Relaxed structures: RaBiO2I

Films of RaBiO2I with (100) faces were cut to different thicknesses. Each has the bulk's composition, and bare surfaces. Indices refer to the conventional cell of the ordered crystal (Cmcm). The in-plane lattice was held at the bulk's, and all atoms relaxed.

The (100) surface of RaBiO2I (Cmcm), 6.2 Å film, relaxed in PBEsol:
20
Lattice="14.3088 0 0 0 5.8769 0 0 0 18.7939" pbc="T T F"
O 0 0 4.368
O 0 2.938 4.368
Bi 13.38 1.469 5.509
Bi 0.929 4.407 5.509
O 0 0 7.083
O 0 2.938 7.083
I 5.291 1.469 8.381
I 9.018 4.407 8.381
Ra 1.573 1.469 8.452
Ra 12.736 4.407 8.452
Ra 8.727 1.469 10.342
Ra 5.582 4.407 10.342
I 12.445 1.469 10.413
I 1.864 4.407 10.413
O 7.154 0 11.711
O 7.154 2.938 11.711
Bi 6.226 1.469 13.285
Bi 8.083 4.407 13.285
O 7.154 0 14.426
O 7.154 2.938 14.426

The (100) surface of RaBiO2I (Cmcm), 6.2 Å film, relaxed in r2SCAN:
20
Lattice="14.7205 0 0 0 5.8978 0 0 0 18.7939" pbc="T T F"
O 0 0 4.375
O 0 2.949 4.375
Bi 13.788 1.474 5.5
Bi 0.932 4.423 5.5
O 0 0 7.066
O 0 2.949 7.066
I 5.394 1.474 8.339
I 9.326 4.423 8.339
Ra 1.623 1.474 8.425
Ra 13.098 4.423 8.425
Ra 8.983 1.474 10.369
Ra 5.737 4.423 10.369
I 12.755 1.474 10.455
I 1.966 4.423 10.455
O 7.36 0 11.728
O 7.36 2.949 11.728
Bi 6.428 1.474 13.294
Bi 8.292 4.423 13.294
O 7.36 0 14.419
O 7.36 2.949 14.419

The (100) surface of RaBiO2I (Cmcm), 9.2 Å film, relaxed in PBEsol:
30
Lattice="14.3088 0 0 0 5.8769 0 0 0 21.8702" pbc="T T F"
O 0.026 0.028 6.592
O 14.282 2.967 6.592
I 4.007 1.469 7.57
I 10.302 4.408 7.57
Bi 13.408 1.479 7.78
Bi 0.901 4.417 7.78
Ra 8.776 1.469 8.057
Ra 5.532 4.408 8.057
O 0.003 2.937 9.302
O 14.306 5.875 9.302
O 7.155 0 9.569
O 7.154 2.938 9.569
Ra 1.403 1.469 10.935
Bi 6.144 1.469 10.935
I 10.557 1.469 10.935
I 3.752 4.407 10.935
Bi 8.165 4.407 10.935
Ra 12.906 4.407 10.935
O 7.155 2.938 12.301
O 7.154 5.876 12.301
O 0.003 0 12.568
O 14.306 2.939 12.568
Ra 8.776 1.468 13.814
Ra 5.532 4.407 13.814
Bi 13.408 1.459 14.09
Bi 0.901 4.397 14.09
I 4.007 1.468 14.3
I 10.302 4.406 14.3
O 0.026 2.909 15.278
O 14.282 5.848 15.278

The (100) surface of RaBiO2I (Cmcm), 12.3 Å film, relaxed in PBEsol:
40
Lattice="14.3088 0 0 0 5.8769 0 0 0 24.9465" pbc="T T F"
O 0.014 0.014 6.351
O 14.295 2.952 6.351
Bi 13.395 1.473 7.516
Bi 0.914 4.412 7.516
I 3.988 1.469 7.579
I 10.321 4.407 7.579
Ra 8.768 1.469 8.313
Ra 5.541 4.407 8.313
O 0.001 2.936 9.071
O -0.001 5.874 9.071
O 7.154 0 9.767
O 7.155 2.938 9.767
Ra 1.475 1.467 10.563
Ra 12.834 4.406 10.563
I 10.67 1.468 11.094
I 3.639 4.406 11.094
Bi 6.181 1.469 11.204
Bi 8.128 4.408 11.204
O 0 2.937 12.447
O 0 5.875 12.447
O 7.155 0 12.5
O 7.154 2.939 12.5
Bi 13.336 1.468 13.743
Bi 0.973 4.406 13.743
I 3.515 1.469 13.852
I 10.793 4.408 13.852
Ra 8.629 1.47 14.383
Ra 5.68 4.409 14.383
O 0 2.937 15.179
O 0 5.876 15.179
O 7.156 0.001 15.876
O 7.153 2.94 15.876
Ra 1.613 1.468 16.633
Ra 12.695 4.407 16.633
Bi 6.24 1.464 17.431
I 11.142 1.468 17.368
I 3.166 4.407 17.368
Bi 8.069 4.402 17.431
O 7.168 2.923 18.595
O 7.14 5.862 18.595
